Relaxed structures: amorphous Si54N46 at 2.782 g/cm³

A learned potential made each cell by melting and quenching, and DFT then relaxed it at 0 K.

A cell of the glass, at a fixed density (46 N and 54 Si atoms), relaxed in r2SCAN+rVV10:
100
Lattice="10.8854 0 0 0 10.8854 0 0 0 10.8854" pbc="T T T"
N 8.283 5.927 0.032
N 3.683 8.706 0.048
Si 9.104 9.702 0.125
N 0.039 5.276 0.335
N 8.054 0.175 0.367
Si 6.618 6.149 0.536
Si 4.547 3.935 0.646
Si 1.03 3.82 0.675
Si 7.357 3.304 1.012
N 6.166 4.56 0.984
Si 0.501 10.606 1.127
Si 9.43 5.377 1.171
N 1.052 7.823 1.271
Si 2.82 5.218 1.384
Si 2.605 8.675 1.416
N 5.594 10.059 1.595
N 2.107 10.284 1.726
Si 6.942 0.299 1.754
N 6.456 1.948 1.769
Si 0.308 1.882 1.886
N 8.828 3.914 1.869
N 6.618 7.215 1.968
N 10.02 9.688 2.015
Si 4.705 2.227 2.269
N 9.47 6.722 2.261
Si 10.644 7.978 2.435
Si 5.516 8.477 2.371
Si 2.903 0.582 2.786
N 3.707 8.133 2.806
N 9.762 1.607 2.94
N 1.632 1.745 3.011
Si 7.94 6.808 3.156
N 7.687 10.725 3.239
Si 9.376 10.856 3.328
Si 9.304 3.24 3.468
Si 3.055 6.43 3.518
N 5.739 8.978 3.953
N 0.156 7.958 4.099
N 8.242 8.162 4.182
N 3.196 10.554 4.324
N 10.837 3.598 4.375
Si 4.132 9.116 4.431
Si 7.234 9.562 4.429
Si 1.168 2.314 4.58
Si 4.389 3.01 4.586
Si 7.854 4.829 4.609
N 9.743 10.182 4.898
Si 1.203 6.919 5.039
Si 9.687 8.47 5.032
N 2.839 2.27 5.213
Si 3.96 5.264 5.342
N 0.851 0.941 5.632
Si 10.843 4.906 5.61
N 9.133 5.38 5.692
Si 2.52 0.437 5.771
N 4.331 8.445 5.999
Si 6.09 5.476 6.111
N 7.028 9.935 6.093
Si 10.341 0.175 6.261
Si 5.651 2.112 6.346
N 9.046 1.266 6.634
N 6.847 7.045 6.563
N 1.455 7.89 6.564
N 9.632 7.863 6.672
Si 6.011 8.592 6.709
Si 7.387 0.662 6.84
Si 8.532 6.532 6.844
Si 3.079 2.765 6.993
Si 3.005 8.495 7.125
N 2.773 10.265 7.163
Si 0.901 3.864 7.53
Si 2.888 5.532 7.737
Si 0.094 8.292 7.679
N 10.796 10.068 7.712
Si 9.706 2.504 7.816
Si 5.991 3.855 7.812
Si 3.134 0.736 8.223
N 5.751 9.125 8.328
N 8.614 5.809 8.406
N 3.32 7.294 8.37
N 7.057 0.662 8.61
Si 5.418 0 8.821
Si 8.074 4.024 8.757
Si 0.141 0.215 9.118
N 9.771 1.386 9.223
Si 3.994 3.855 9.165
N 1.693 1.04 9.283
N 10.818 7.365 9.343
Si 1.777 2.844 9.531
Si 9.064 6.878 9.66
Si 8.152 1.292 9.842
Si 6.466 8.461 9.784
Si 3.875 7.211 10
N 8.278 8.463 10.037
N 5.662 6.883 10.17
N 7.835 2.946 10.276
N 10.716 10.103 10.507
Si 0.914 6.731 10.713
N 2.609 6.274 10.795
Si 5.065 9.838 10.859

A cell of the glass, at a fixed density (46 N and 54 Si atoms), relaxed in r2SCAN+rVV10:
100
Lattice="10.8854 0 0 0 10.8854 0 0 0 10.8854" pbc="T T T"
N 9.885 5.68 0.034
Si 4.431 7.1 0.012
Si 9.694 7.381 0.13
N 6.938 1.282 0.211
N 1.61 1.297 0.372
Si 4.783 4.822 0.596
N 8.056 7.824 0.696
Si 7.213 4.295 0.832
N 3.08 7.916 0.889
Si 3.315 9.649 0.861
N 4.942 10.322 1.014
N 1.521 5.385 1.081
Si 10.787 4.83 1.243
N 10.694 3.11 1.343
N 0.038 7.839 1.436
Si 1.681 7.075 1.588
Si 7.003 2.183 1.826
Si 2.04 1.049 2.092
N 3.99 4.35 2.113
N 8.66 1.44 2.164
N 2.573 10.26 2.28
Si 7.759 8.196 2.357
Si 2.38 4.9 2.536
Si 5.831 10.277 2.489
N 8.914 9.474 2.639
Si 10.135 2.129 2.674
N 10.045 5.152 2.736
Si 8.289 5.309 2.77
N 6.175 8.533 2.764
Si 10.104 8.293 2.899
Si 8.098 0.058 2.965
N 0.585 1.057 3.034
N 3.194 2.023 3.031
Si 4.833 2.885 2.961
N 2.047 6.495 3.187
N 8.553 7.057 3.41
N 1.488 4.013 3.779
Si 3.115 9.676 3.812
N 4.817 10.257 4.033
Si 7.068 3.797 4.136
Si 10.711 4.448 4.141
N 9.916 2.911 4.227
N 3.703 8.1 4.183
Si 5.343 8.35 4.241
Si 2.601 2.861 4.494
N 10.601 8.101 4.496
Si 0.889 0.578 4.661
Si 2.82 6.713 4.704
N 1.738 9.949 4.8
Si 5.208 0.946 5.006
Si 7.412 0.43 5.11
Si 9.378 7.003 5.087
N 10.044 5.461 5.401
N 6.143 7.427 5.428
N 10.308 0.479 5.504
N 1.866 1.734 5.56
Si 3.832 4.724 5.623
Si 0.917 8.647 5.6
Si 9.623 2.06 5.692
N 7.44 4.572 5.816
N 8.035 9.758 5.753
N 1.903 7.345 6.043
Si 6.074 5.634 6.12
N 8.035 1.662 6.181
Si 7.181 8.428 6.443
Si 9.563 10.156 6.509
Si 9.068 4.629 6.602
N 8.55 7.359 6.633
N 10.058 3.211 6.885
N 10.848 9.083 6.943
Si 2.173 0.784 7.107
Si 5.37 0.493 7.331
Si 7.742 1.086 7.836
Si 2.536 4.582 7.754
Si 2.089 6.957 7.76
Si 0.549 3.147 7.961
N 9.153 10.858 8.002
N 0.84 1.443 8.102
Si 5.742 9.234 8.124
N 9.208 5.306 8.184
Si 8.712 6.93 8.324
Si 5.817 5.844 8.415
Si 4.177 7.506 8.597
Si 0.399 8.569 8.567
Si 10.53 0.416 8.935
N 7.162 6.86 9.146
Si 4.191 1.319 9.171
Si 4.319 3.883 9.318
N 9.829 7.886 9.326
N 0.826 10.058 9.416
N 0.079 3.56 9.58
Si 9.525 4.532 9.692
N 6.459 9.567 9.721
Si 8.17 1.914 10.038
Si 2.231 0.054 10.128
N 9.82 1.25 10.247
N 8.18 3.643 10.327
Si 5.793 0.123 10.528
Si 6.696 7.96 10.458
Si 0.205 2.283 10.807

A cell of the glass, at a fixed density (46 N and 54 Si atoms), relaxed in r2SCAN+rVV10:
100
Lattice="10.8854 0 0 0 10.8854 0 0 0 10.8854" pbc="T T T"
N 4.546 3.956 0.158
N 9.796 7.637 0.263
Si 0.319 10.782 0.403
N 7.512 1.242 0.517
N 7.21 4.07 0.455
Si 8.677 0.015 0.745
Si 9.6 5.932 0.688
Si 1.421 5.457 0.768
N 1.2 9.32 0.77
Si 4.235 5.518 0.886
Si 1.596 2.52 0.952
Si 4.422 2.48 1.044
N 7.762 9.457 1.052
Si 7.264 5.693 1.171
Si 7.337 2.691 1.5
N 10.08 0.182 1.708
N 10.881 5.328 1.737
N 2.768 5.806 1.795
N 5.595 5.903 1.811
N 3.009 2.352 1.914
N 5.734 2.301 2.119
N 0.381 2.547 2.124
Si 1.607 9.392 2.482
Si 7.297 9.351 2.742
Si 0.014 1.004 2.883
Si 10.863 3.992 2.945
N 1.562 0.173 2.957
N 5.781 8.54 3.117
N 3.035 8.577 3.095
Si 2.9 1.21 3.241
Si 2.752 6.827 3.235
N 7.156 0.052 3.342
Si 5.798 1.066 3.313
Si 5.669 6.784 3.277
Si 8.72 3.143 3.449
N 4.301 0.167 3.484
Si 7.777 6.044 3.731
Si 8.894 8.019 3.912
Si 4.434 9.318 3.888
Si 0.293 8.248 3.954
N 4.163 6.37 4.091
N 1.229 6.758 4.116
N 1.23 4.045 4.302
Si 9.619 1.317 4.633
N 6.228 1.857 4.755
Si 2.428 2.85 4.852
Si 7.452 0.653 5.208
Si 7.882 4.286 5.209
Si 0.754 5.48 5.218
N 3.917 3.719 5.345
Si 4.015 5.476 5.54
N 4.886 8.984 5.74
Si 5.333 2.822 5.827
Si 0.314 9.525 6.002
Si 6.594 9.613 6.142
Si 0.349 1.008 6.215
N 1.952 1.816 6.248
Si 8.813 8.461 6.195
N 6.53 4.001 6.309
Si 9.792 4.744 6.384
N 5.126 6.253 6.613
Si 2.234 6.011 6.92
N 7.775 1.294 6.996
N 4.83 1.651 7.021
Si 4.619 7.842 7.076
Si 6.46 5.414 7.323
Si 3.14 1.408 7.468
Si 8.635 6.435 7.465
Si 9.392 1.158 7.698
N 2.835 7.654 7.822
Si 1.755 9.308 7.927
Si 6.31 1.383 7.956
Si 10.325 3.344 8.273
N 2.391 5.167 8.428
Si 6.725 9.393 8.398
N 2.756 10.748 8.4
N 5.6 8.071 8.511
Si 9.689 9.908 8.815
N 2.815 2.35 8.872
N 6.032 5.236 8.974
N 0.405 8.975 9.004
N 6.232 10.879 9.029
Si 1.751 3.677 9.096
N 8.235 8.935 9.139
N 6.273 2.445 9.306
Si 9.501 5.241 9.327
Si 2.771 6.568 9.384
Si 5.739 6.811 9.69
Si 2.926 0.923 9.88
Si 6.018 3.921 10.049
Si 6.111 1.034 10.346
N 9.806 10.623 10.338
N 4.16 6.609 10.375
N 1.413 6.738 10.444
Si 0.464 8.164 10.583
N 1.622 3.934 10.833
N 7.046 7.003 10.793
Si 8.209 8.265 10.764
N 1.497 1.078 10.868
N 4.426 1.063 10.854

A cell of the glass, at a fixed density (46 N and 54 Si atoms), relaxed in r2SCAN+rVV10:
100
Lattice="10.8854 0 0 0 10.8854 0 0 0 10.8854" pbc="T T T"
N 9.043 6.563 0.041
Si 6.192 3.1 0.228
Si 1.065 9.638 0.166
Si 8.113 1.012 0.265
Si 2.489 7.912 0.286
N 4.565 3.817 0.362
N 4.792 6.624 0.354
N 1.894 2.284 0.6
Si 0.411 3.227 0.622
Si 5.048 0.235 0.683
N 7.632 4.098 0.682
N 0.849 4.911 0.705
N 6.408 1.459 0.816
Si 9.237 9.774 0.911
N 5.457 9.436 0.968
N 9.497 0.518 1.321
Si 8.506 6.98 1.646
N 3.572 0.29 1.663
Si 1.914 5.826 1.832
N 10.099 3.036 1.921
Si 3.838 4.136 1.93
N 6.853 7.3 1.923
Si 2.66 9.648 1.94
Si 2.451 1.57 2.019
Si 5.344 6.507 2.037
N 9.124 8.559 2.108
Si 8.638 4.01 2.159
Si 6.263 8.893 2.437
Si 10.244 1.398 2.595
N 5.224 4.867 2.623
N 8.89 5.655 2.716
N 3.301 2.807 2.871
N 1.068 1.151 3.064
N 7.676 3.307 3.439
Si 0.986 7.349 3.54
Si 9.837 8.493 3.698
Si 6.192 4.173 3.828
N 9.182 0.953 3.899
Si 4.373 7.721 3.88
Si 2.393 9.114 4.178
Si 8.435 5.966 4.406
Si 1.543 0.452 4.638
Si 8.42 2.288 4.647
Si 3.546 2.781 4.581
N 6.741 5.604 4.626
Si 5.702 9.502 4.621
N 8.7 7.648 4.702
N 5.246 3.065 4.753
Si 9.706 10.517 4.933
N 2.887 1.343 5.388
N 9.769 3.064 5.421
Si 0.999 5.978 5.389
N 0.182 0.442 5.711
Si 7.573 8.553 5.681
Si 9.865 4.773 5.815
N 7.358 1.71 5.905
Si 2.565 4.375 5.88
N 8.529 10.044 6.141
Si 5.986 2.684 6.244
Si 6.095 5.868 6.187
Si 3.507 9.145 6.341
Si 10.574 1.937 6.536
N 7.012 7.236 6.808
N 6.459 4.235 6.903
Si 8.04 0.575 7.059
Si 3.312 1.201 7.116
Si 2.139 7.282 7.065
Si 3.938 5.735 7.157
N 4.931 1.804 7.298
Si 1.297 3.241 7.486
N 3.312 10.417 7.557
N 9.388 1.447 7.791
Si 10.4 4.726 8.112
N 6.975 0.142 8.343
N 2.293 2.043 8.345
Si 6.134 4.39 8.542
Si 7.198 7.271 8.51
N 4.553 5.088 8.697
Si 0.581 6.706 8.692
Si 5.689 1.289 8.781
N 8.556 8.351 8.781
N 7.118 5.679 9.192
N 9.259 4.051 9.279
N 6.183 8.403 9.329
Si 7.421 9.61 9.307
Si 3.323 10.195 9.27
Si 9.345 2.269 9.36
N 6.286 2.873 9.386
Si 9.797 7.787 9.825
N 4.626 0.396 9.856
Si 1.583 1.552 9.883
N 3.559 8.601 9.904
N 1.806 10.738 9.918
N 0.041 2.309 10.028
Si 8.316 5.104 10.27
Si 4.085 5.242 10.323
Si 1.784 5.673 10.311
Si 5.091 8.242 10.591
N 10.363 9.153 10.692
N 7.903 10.219 10.794

A cell of the glass, at a fixed density (46 N and 54 Si atoms), relaxed in r2SCAN+rVV10:
100
Lattice="10.8854 0 0 0 10.8854 0 0 0 10.8854" pbc="T T T"
N 4.982 4.621 0.34
Si 6.596 5.318 0.335
N 0.263 7.693 0.446
N 6.961 0.206 0.679
Si 10.174 1.051 0.766
N 3.787 10.816 0.813
Si 1.637 8.658 0.91
N 8.464 8.783 0.87
N 2.065 4.891 1.052
N 5.981 8.759 1.23
Si 6.606 1.725 1.399
Si 2.975 1.39 1.49
Si 3.715 4.609 1.499
Si 10.015 8.396 1.538
N 10.068 5.197 1.615
Si 8.792 2.566 1.679
Si 4.458 9.401 1.814
Si 7.378 9.791 1.751
N 3.767 2.94 2.025
N 7.087 5.642 2.039
N 3.056 8.352 1.973
N 0.434 9.542 1.964
Si 0.844 5.115 2.303
Si 8.793 5.913 2.638
N 4.163 5.817 2.692
N 5.78 1.41 2.929
N 9.621 7.498 2.977
Si 3.02 7.073 3.201
Si 5.796 5.619 3.326
N 1.375 6.534 3.254
N 7.719 10.399 3.369
Si 1.95 1.298 3.536
Si 4.631 2.58 3.453
N 5.045 9.655 3.564
Si 0.423 10.258 3.565
Si 0.768 3.31 3.835
Si 9.395 2.746 3.911
Si 6.158 0.082 3.957
Si 9.158 0.33 4.124
N 5.584 3.95 4.061
Si 0.046 7.32 4.145
N 3.437 1.723 4.45
N 6.214 6.947 4.505
Si 8.968 4.956 4.751
N 3.589 7.579 4.81
Si 5.163 8.374 4.756
N 0.608 8.924 4.782
N 10.398 5.978 5.174
Si 6.437 3.492 5.55
Si 0.742 4.806 5.726
N 7.526 4.859 5.773
Si 3.552 1.075 6.016
Si 6.011 1.149 6.147
Si 6.566 6.285 6.095
Si 1.19 9.727 6.269
N 2.913 10.308 6.252
Si 3.407 6.793 6.365
N 5.605 9.068 6.425
Si 9.357 0.254 6.501
N 2.127 5.653 6.539
N 0.321 0.315 6.613
N 4.915 5.922 6.67
Si 4.861 4.286 7.005
N 8.705 9.568 7.141
N 2.678 1.999 7.21
Si 4.086 9.477 7.269
N 7.329 7.146 7.359
Si 7.113 8.84 7.528
N 3.299 7.996 7.642
Si 10.543 4.112 7.651
N 0.716 8.86 7.709
Si 1.196 1.306 7.85
N 0.027 2.488 8.192
Si 1.543 5.285 8.171
Si 9.259 1.874 8.31
Si 3.469 3.064 8.324
Si 9.932 9.001 8.301
Si 5.528 0.884 8.598
Si 1.952 8.161 8.717
N 4.319 10.484 8.683
Si 8.095 6.414 8.768
N 9.512 7.457 8.975
Si 8.51 4.108 9.143
N 2.458 4.153 9.149
N 1.382 6.65 9.156
N 4.774 2.341 9.272
N 6.876 9.182 9.279
N 1.874 0.772 9.449
Si 9.523 0.023 9.695
Si 7.249 10.842 9.861
Si 10.746 6.718 9.977
Si 3.14 10.546 10.008
N 7.078 6.645 10.25
N 2.345 9.029 10.198
N 7.128 3.943 10.25
Si 5.66 3.103 10.608
Si 1.443 3.949 10.581
Si 10.131 4.686 10.74
Si 1.33 1.696 10.843
Si 7.018 8.247 10.761

A cell of the glass, at a fixed density (46 N and 54 Si atoms), relaxed in r2SCAN+rVV10:
100
Lattice="10.8854 0 0 0 10.8854 0 0 0 10.8854" pbc="T T T"
N 5.955 1.012 0.098
N 8.821 6.881 0.108
Si 5.115 5.329 0.221
N 0.621 10.87 0.233
N 3.32 0.372 0.51
Si 1.814 1.234 0.579
Si 8.371 9.819 0.859
Si 6.864 3.795 1.012
Si 9.66 3.201 1.189
Si 0.078 9.624 1.348
N 1.961 4.681 1.355
N 5.684 8.506 1.415
N 8.405 4.427 1.455
N 4.219 6.123 1.507
Si 8.853 6.079 1.672
Si 6.232 1.19 1.822
Si 0.418 4.463 2.103
Si 3.435 0.213 2.233
N 7.84 0.424 2.181
N 10.51 6.028 2.228
N 1.306 8.583 2.202
N 2.276 1.529 2.314
N 6.265 2.83 2.341
Si 4.57 7.61 2.331
Si 7.188 8.493 2.296
Si 3.077 5.284 2.497
Si 9.485 1.17 2.616
N 7.741 6.887 2.735
N 10.508 10.627 2.73
N 5.035 0.443 2.83
Si 0.656 7.188 3.003
Si 2.834 8.998 2.987
N 3.867 3.958 3.281
Si 2.504 2.806 3.412
N 1.018 3.665 3.461
N 2.056 6.287 3.59
Si 7.47 10.298 3.688
Si 5.509 3.502 3.772
N 5.322 7.222 3.874
Si 6.865 6.445 4.168
Si 10.548 9.736 4.246
N 10.719 7.917 4.296
N 6.738 4.704 4.396
Si 5.624 0.545 4.53
N 8.838 9.768 4.562
N 3.149 8.804 4.748
Si 9.592 2.193 4.82
N 5.164 2.231 4.961
N 2.371 2.492 5.129
Si 0.813 3.29 5.107
Si 4.333 7.618 5.226
Si 8.202 4.056 5.266
Si 1.989 6.083 5.333
N 0.725 10.221 5.429
N 7.522 7.222 5.614
N 3.662 6.043 5.716
N 0.871 4.845 5.892
Si 8.532 8.7 5.894
Si 10.538 7.559 6.007
Si 1.997 9.324 5.97
Si 3.78 2.39 6.094
Si 10.072 5.315 6.349
N 1.468 7.525 6.48
Si 5.499 10.015 6.549
N 5.217 8.242 6.595
Si 8.519 1.744 6.843
N 7.63 3.298 6.753
Si 6.552 7.168 7.079
Si 7.656 10.457 7.158
Si 4.113 5.387 7.252
Si 3.876 0.484 7.399
N 3.885 3.64 7.376
N 5.867 5.583 7.44
N 2.781 10.001 7.372
Si 6.922 4.243 8
Si 2.32 6.931 8.131
N 7.595 7.627 8.393
Si 9.882 4.76 8.654
Si 4.409 3.021 8.94
Si 2.823 9.13 8.9
Si 9.332 1.237 8.993
N 4.053 1.288 8.953
N 6.127 3.079 8.989
N 8.135 5.004 9.011
Si 8.233 9.17 8.951
N 9.94 8.928 9.367
Si 0.195 10.302 9.474
Si 0.778 6.001 9.585
Si 7.639 6.497 9.743
N 4.478 9.413 9.744
Si 10.565 2.875 9.962
Si 7.065 2.141 10.155
N 3.911 4.208 10.209
Si 4.538 0.26 10.259
N 5.972 6.664 10.307
N 1.416 2.643 10.446
N 7.287 9.356 10.39
Si 2.175 4.266 10.602
Si 5.77 8.471 10.582
Si 10.338 7.765 10.654
